Relaxed structures from a DFT study of the step SiH4(g) → SiH3* + H* (at the two atoms of one dimer (bare Si and bare Ge)) on otherwise H-covered Si(001)-2×1

They can include metastable forms, forms that only their symmetry keeps from distorting, and reference structures, such as a clean host or a free molecule. Many lattices were held, and may come from another functional. Learned potentials proposed many of the starting structures, and made any amorphous part.

A slab (1 Ge, 50 H and 112 Si atoms), relaxed in r2SCAN+rVV10 with the first 64 atoms held:
163
Lattice="15.3748 0 0 0 15.3748 0 0 0 22" pbc="T T F"
H 1.922 0.789 4.75
H 5.766 0.789 4.75
H 9.609 0.789 4.75
H 13.453 0.789 4.75
H 1.922 3.055 4.75
H 5.766 3.055 4.75
H 9.609 3.055 4.75
H 13.453 3.055 4.75
H 1.922 4.633 4.75
H 5.766 4.633 4.75
H 9.609 4.633 4.75
H 13.453 4.633 4.75
H 1.922 6.899 4.75
H 5.766 6.899 4.75
H 9.609 6.899 4.75
H 13.453 6.899 4.75
H 1.922 8.476 4.75
H 5.766 8.476 4.75
H 9.609 8.476 4.75
H 13.453 8.476 4.75
H 1.922 10.742 4.75
H 5.766 10.742 4.75
H 9.609 10.742 4.75
H 13.453 10.742 4.75
H 1.922 12.32 4.75
H 5.766 12.32 4.75
H 9.609 12.32 4.75
H 13.453 12.32 4.75
H 1.922 14.586 4.75
H 5.766 14.586 4.75
H 9.609 14.586 4.75
H 13.453 14.586 4.75
Si 1.922 1.922 5.718
Si 5.766 1.922 5.718
Si 9.609 1.922 5.718
Si 13.453 1.922 5.718
Si 1.922 5.766 5.718
Si 5.766 5.766 5.718
Si 9.609 5.766 5.718
Si 13.453 5.766 5.718
Si 1.922 9.609 5.718
Si 5.766 9.609 5.718
Si 9.609 9.609 5.718
Si 13.453 9.609 5.718
Si 1.922 13.453 5.718
Si 5.766 13.453 5.718
Si 9.609 13.453 5.718
Si 13.453 13.453 5.718
Si 0 1.922 7.077
Si 3.844 1.922 7.077
Si 7.687 1.922 7.077
Si 11.531 1.922 7.077
Si 0 5.766 7.077
Si 3.844 5.766 7.077
Si 7.687 5.766 7.077
Si 11.531 5.766 7.077
Si 0 9.609 7.077
Si 3.844 9.609 7.077
Si 7.687 9.609 7.077
Si 11.531 9.609 7.077
Si 0 13.453 7.077
Si 3.844 13.453 7.077
Si 7.687 13.453 7.077
Si 11.531 13.453 7.077
Si 3.877 0 8.434
Si 7.654 0 8.433
Si 11.564 0 8.433
Si 15.343 0 8.433
Si 3.875 3.844 8.433
Si 7.653 3.843 8.432
Si 11.563 3.844 8.434
Si 15.342 3.843 8.433
Si 3.877 7.687 8.434
Si 7.656 7.688 8.435
Si 11.564 7.687 8.434
Si 15.342 7.688 8.434
Si 3.876 11.531 8.433
Si 7.654 11.532 8.433
Si 11.563 11.531 8.434
Si 15.342 11.531 8.433
Si 1.922 0 9.707
Si 9.609 0 9.706
Si 1.921 3.844 9.707
Si 9.606 3.842 9.704
Si 1.922 7.687 9.707
Si 9.611 7.688 9.709
Si 1.922 11.531 9.706
Si 9.608 11.531 9.707
Si 5.766 0 9.875
Si 13.454 0 9.873
Si 5.765 3.843 9.873
Si 13.454 3.843 9.874
Si 5.767 7.687 9.875
Si 13.453 7.688 9.875
Si 5.766 11.532 9.873
Si 13.454 11.532 9.874
Si 1.922 1.922 11.021
Si 9.609 1.921 11.02
Si 1.921 5.766 11.022
Si 9.607 5.762 11.018
Si 1.923 9.609 11.021
Si 9.612 9.61 11.024
Si 1.922 13.453 11.021
Si 9.609 13.453 11.019
Si 5.766 1.922 11.276
Si 13.454 1.921 11.275
Si 5.766 5.763 11.274
Si 13.455 5.765 11.275
Si 5.768 9.612 11.274
Si 13.456 9.611 11.276
Si 5.766 13.453 11.276
Si 13.454 13.454 11.275
Si 0.11 1.922 12.514
Si 3.734 1.922 12.513
Si 7.798 1.922 12.515
Si 11.423 1.917 12.512
Si 11.419 5.747 12.499
Si 0.11 5.767 12.518
Si 3.735 5.764 12.512
Si 7.797 5.762 12.515
Si 0.112 9.609 12.515
Si 3.737 9.611 12.512
Si 7.798 9.614 12.515
Si 11.425 9.626 12.51
Si 0.111 13.453 12.514
Si 3.734 13.453 12.514
Si 7.798 13.453 12.514
Si 11.422 13.458 12.51
Si 0.719 0 13.731
Si 3.126 0 13.731
Si 8.406 0 13.731
Si 10.813 -0.001 13.731
Si 0.718 3.843 13.733
Si 3.126 3.844 13.731
Si 8.41 3.842 13.734
Si 10.818 3.836 13.729
Si 0.725 7.689 13.733
Si 3.132 7.688 13.728
Si 8.379 7.688 13.734
Si 0.719 11.531 13.732
Si 3.127 11.531 13.731
Si 8.41 11.534 13.734
Si 10.818 11.541 13.732
Ge 10.828 7.683 13.787
H 0.184 0 15.125
H 3.661 0.001 15.125
H 7.872 -0.001 15.125
H 11.35 -0.001 15.123
H 0.185 3.841 15.127
H 3.661 3.844 15.125
H 7.877 3.843 15.129
H 11.357 3.844 15.121
H 0.204 7.693 15.131
H 3.666 7.688 15.122
H 7.834 7.687 15.124
H 0.184 11.53 15.125
H 3.662 11.531 15.125
H 7.875 11.534 15.127
H 11.354 11.547 15.125
H 13.123 7.121 15.921
Si 11.72 7.604 15.984
H 11.697 8.952 16.605
H 10.925 6.671 16.82

A slab (1 Ge, 50 H and 112 Si atoms), relaxed in rev-vdW-DF2 with the first 64 atoms held:
163
Lattice="15.3748 0 0 0 15.3748 0 0 0 22" pbc="T T F"
H 1.922 0.789 4.75
H 5.766 0.789 4.75
H 9.609 0.789 4.75
H 13.453 0.789 4.75
H 1.922 3.055 4.75
H 5.766 3.055 4.75
H 9.609 3.055 4.75
H 13.453 3.055 4.75
H 1.922 4.633 4.75
H 5.766 4.633 4.75
H 9.609 4.633 4.75
H 13.453 4.633 4.75
H 1.922 6.899 4.75
H 5.766 6.899 4.75
H 9.609 6.899 4.75
H 13.453 6.899 4.75
H 1.922 8.476 4.75
H 5.766 8.476 4.75
H 9.609 8.476 4.75
H 13.453 8.476 4.75
H 1.922 10.742 4.75
H 5.766 10.742 4.75
H 9.609 10.742 4.75
H 13.453 10.742 4.75
H 1.922 12.32 4.75
H 5.766 12.32 4.75
H 9.609 12.32 4.75
H 13.453 12.32 4.75
H 1.922 14.586 4.75
H 5.766 14.586 4.75
H 9.609 14.586 4.75
H 13.453 14.586 4.75
Si 1.922 1.922 5.718
Si 5.766 1.922 5.718
Si 9.609 1.922 5.718
Si 13.453 1.922 5.718
Si 1.922 5.766 5.718
Si 5.766 5.766 5.718
Si 9.609 5.766 5.718
Si 13.453 5.766 5.718
Si 1.922 9.609 5.718
Si 5.766 9.609 5.718
Si 9.609 9.609 5.718
Si 13.453 9.609 5.718
Si 1.922 13.453 5.718
Si 5.766 13.453 5.718
Si 9.609 13.453 5.718
Si 13.453 13.453 5.718
Si 0 1.922 7.077
Si 3.844 1.922 7.077
Si 7.687 1.922 7.077
Si 11.531 1.922 7.077
Si 0 5.766 7.077
Si 3.844 5.766 7.077
Si 7.687 5.766 7.077
Si 11.531 5.766 7.077
Si 0 9.609 7.077
Si 3.844 9.609 7.077
Si 7.687 9.609 7.077
Si 11.531 9.609 7.077
Si 0 13.453 7.077
Si 3.844 13.453 7.077
Si 7.687 13.453 7.077
Si 11.531 13.453 7.077
Si 3.877 0 8.444
Si 7.654 0 8.443
Si 11.564 0 8.444
Si 15.342 0 8.443
Si 3.875 3.843 8.443
Si 7.653 3.842 8.442
Si 11.563 3.844 8.444
Si 15.342 3.843 8.443
Si 3.878 7.687 8.444
Si 7.656 7.688 8.445
Si 11.564 7.687 8.444
Si 15.342 7.688 8.444
Si 3.876 11.531 8.443
Si 7.654 11.532 8.443
Si 11.563 11.531 8.444
Si 15.342 11.531 8.443
Si 1.922 0 9.727
Si 9.609 0 9.726
Si 1.921 3.844 9.727
Si 9.606 3.842 9.724
Si 1.922 7.687 9.727
Si 9.611 7.688 9.729
Si 1.922 11.531 9.726
Si 9.608 11.531 9.726
Si 5.766 0 9.893
Si 13.454 0 9.891
Si 5.765 3.842 9.89
Si 13.454 3.843 9.891
Si 5.767 7.687 9.893
Si 13.453 7.688 9.893
Si 5.765 11.533 9.89
Si 13.454 11.532 9.891
Si 9.605 5.762 11.048
Si 9.609 13.453 11.05
Si 1.922 1.922 11.051
Si 9.609 1.921 11.05
Si 1.921 5.766 11.053
Si 1.923 9.61 11.051
Si 9.611 9.611 11.054
Si 1.922 13.453 11.051
Si 5.766 1.922 11.301
Si 13.454 1.921 11.3
Si 5.766 5.763 11.299
Si 13.455 5.765 11.301
Si 5.767 9.612 11.298
Si 13.456 9.611 11.301
Si 5.766 13.453 11.301
Si 13.454 13.454 11.3
Si 11.421 5.746 12.537
Si 11.428 9.628 12.548
Si 11.425 13.458 12.549
Si 0.107 1.922 12.552
Si 3.737 1.922 12.552
Si 7.795 1.922 12.553
Si 11.425 1.917 12.55
Si 0.107 5.767 12.556
Si 3.738 5.764 12.551
Si 7.793 5.762 12.553
Si 0.11 9.609 12.553
Si 3.74 9.611 12.55
Si 7.793 9.614 12.553
Si 0.107 13.453 12.552
Si 3.737 13.453 12.552
Si 7.795 13.453 12.552
Si 0.714 0 13.783
Si 3.131 0 13.783
Si 8.401 0 13.783
Si 10.818 -0.001 13.782
Si 0.714 3.843 13.785
Si 3.131 3.844 13.783
Si 8.404 3.842 13.785
Si 10.821 3.835 13.78
Si 0.723 7.689 13.783
Si 3.137 7.688 13.779
Si 8.368 7.689 13.785
Ge 10.831 7.684 13.839
Si 0.715 11.532 13.784
Si 3.131 11.531 13.783
Si 8.405 11.534 13.786
Si 10.822 11.542 13.784
H 0.168 0 15.186
H 3.677 0.001 15.186
H 7.855 -0.001 15.186
H 11.366 -0.001 15.185
H 0.168 3.842 15.188
H 3.677 3.845 15.186
H 7.86 3.841 15.189
H 11.371 3.843 15.182
H 0.19 7.692 15.191
H 3.683 7.689 15.183
H 7.813 7.687 15.185
H 0.168 11.53 15.187
H 3.678 11.531 15.186
H 7.859 11.534 15.189
H 11.369 11.546 15.186
H 13.155 7.143 15.981
Si 11.733 7.603 16.049
H 11.684 8.957 16.684
H 10.947 6.64 16.881

A slab (1 Ge, 50 H and 112 Si atoms), relaxed in PBEsol with the first 64 atoms held:
163
Lattice="15.3748 0 0 0 15.3748 0 0 0 22" pbc="T T F"
H 1.922 0.789 4.75
H 5.766 0.789 4.75
H 9.609 0.789 4.75
H 13.453 0.789 4.75
H 1.922 3.055 4.75
H 5.766 3.055 4.75
H 9.609 3.055 4.75
H 13.453 3.055 4.75
H 1.922 4.633 4.75
H 5.766 4.633 4.75
H 9.609 4.633 4.75
H 13.453 4.633 4.75
H 1.922 6.899 4.75
H 5.766 6.899 4.75
H 9.609 6.899 4.75
H 13.453 6.899 4.75
H 1.922 8.476 4.75
H 5.766 8.476 4.75
H 9.609 8.476 4.75
H 13.453 8.476 4.75
H 1.922 10.742 4.75
H 5.766 10.742 4.75
H 9.609 10.742 4.75
H 13.453 10.742 4.75
H 1.922 12.32 4.75
H 5.766 12.32 4.75
H 9.609 12.32 4.75
H 13.453 12.32 4.75
H 1.922 14.586 4.75
H 5.766 14.586 4.75
H 9.609 14.586 4.75
H 13.453 14.586 4.75
Si 1.922 1.922 5.718
Si 5.766 1.922 5.718
Si 9.609 1.922 5.718
Si 13.453 1.922 5.718
Si 1.922 5.766 5.718
Si 5.766 5.766 5.718
Si 9.609 5.766 5.718
Si 13.453 5.766 5.718
Si 1.922 9.609 5.718
Si 5.766 9.609 5.718
Si 9.609 9.609 5.718
Si 13.453 9.609 5.718
Si 1.922 13.453 5.718
Si 5.766 13.453 5.718
Si 9.609 13.453 5.718
Si 13.453 13.453 5.718
Si 0 1.922 7.077
Si 3.844 1.922 7.077
Si 7.687 1.922 7.077
Si 11.531 1.922 7.077
Si 0 5.766 7.077
Si 3.844 5.766 7.077
Si 7.687 5.766 7.077
Si 11.531 5.766 7.077
Si 0 9.609 7.077
Si 3.844 9.609 7.077
Si 7.687 9.609 7.077
Si 11.531 9.609 7.077
Si 0 13.453 7.077
Si 3.844 13.453 7.077
Si 7.687 13.453 7.077
Si 11.531 13.453 7.077
Si 3.879 0 8.433
Si 7.652 0 8.433
Si 11.566 0 8.433
Si 15.341 0 8.432
Si 3.878 3.843 8.433
Si 7.652 3.843 8.432
Si 11.565 3.844 8.434
Si 15.34 3.843 8.433
Si 3.879 7.687 8.434
Si 7.655 7.687 8.435
Si 11.566 7.687 8.433
Si 15.34 7.687 8.434
Si 3.878 11.531 8.432
Si 7.652 11.532 8.432
Si 11.565 11.531 8.434
Si 15.34 11.531 8.433
Si 1.922 0 9.705
Si 9.609 0 9.704
Si 1.921 3.844 9.705
Si 9.607 3.843 9.705
Si 1.922 7.687 9.705
Si 9.612 7.687 9.708
Si 1.922 11.531 9.705
Si 9.608 11.531 9.705
Si 5.766 0 9.875
Si 13.454 0 9.874
Si 5.765 3.843 9.874
Si 13.453 3.843 9.874
Si 5.767 7.687 9.876
Si 13.453 7.687 9.876
Si 5.765 11.532 9.874
Si 13.453 11.532 9.874
Si 1.922 1.922 11.021
Si 9.609 1.921 11.02
Si 1.922 5.765 11.021
Si 9.609 5.764 11.022
Si 1.923 9.609 11.02
Si 9.61 9.611 11.023
Si 1.922 13.453 11.02
Si 9.609 13.453 11.02
Si 5.766 1.922 11.274
Si 13.454 1.921 11.273
Si 5.766 5.763 11.273
Si 13.455 5.764 11.275
Si 5.767 9.611 11.273
Si 13.455 9.611 11.275
Si 5.766 13.453 11.274
Si 13.454 13.454 11.273
Si 0.109 1.922 12.511
Si 3.735 1.922 12.511
Si 7.797 1.922 12.511
Si 11.424 1.916 12.508
Si 11.423 5.747 12.506
Si 0.11 5.766 12.512
Si 3.736 5.764 12.51
Si 7.796 5.761 12.513
Si 0.11 9.609 12.512
Si 3.736 9.61 12.51
Si 7.796 9.614 12.512
Si 11.424 9.627 12.507
Si 0.109 13.453 12.511
Si 3.735 13.453 12.51
Si 7.797 13.453 12.511
Si 11.423 13.458 12.508
Si 0.722 0 13.725
Si 3.122 0 13.724
Si 8.41 0 13.725
Si 10.809 0 13.724
Si 0.722 3.843 13.725
Si 3.122 3.843 13.725
Si 8.413 3.841 13.727
Si 10.813 3.833 13.725
Si 0.725 7.687 13.725
Si 3.125 7.687 13.723
Si 8.383 7.688 13.726
Si 0.723 11.531 13.725
Si 3.122 11.531 13.724
Si 8.412 11.534 13.727
Si 10.812 11.542 13.725
Ge 10.826 7.687 13.786
H 0.189 -0.001 15.133
H 3.655 0 15.133
H 7.877 -0.001 15.133
H 11.345 0 15.131
H 0.19 3.842 15.134
H 3.655 3.844 15.133
H 7.879 3.84 15.135
H 11.348 3.836 15.133
H 0.193 7.687 15.134
H 3.658 7.688 15.131
H 7.837 7.687 15.13
H 0.19 11.531 15.133
H 3.656 11.532 15.132
H 7.879 11.534 15.135
H 11.347 11.543 15.133
H 13.141 7.526 16.004
Si 11.648 7.674 16.013
H 11.289 8.958 16.698
H 11.046 6.529 16.768
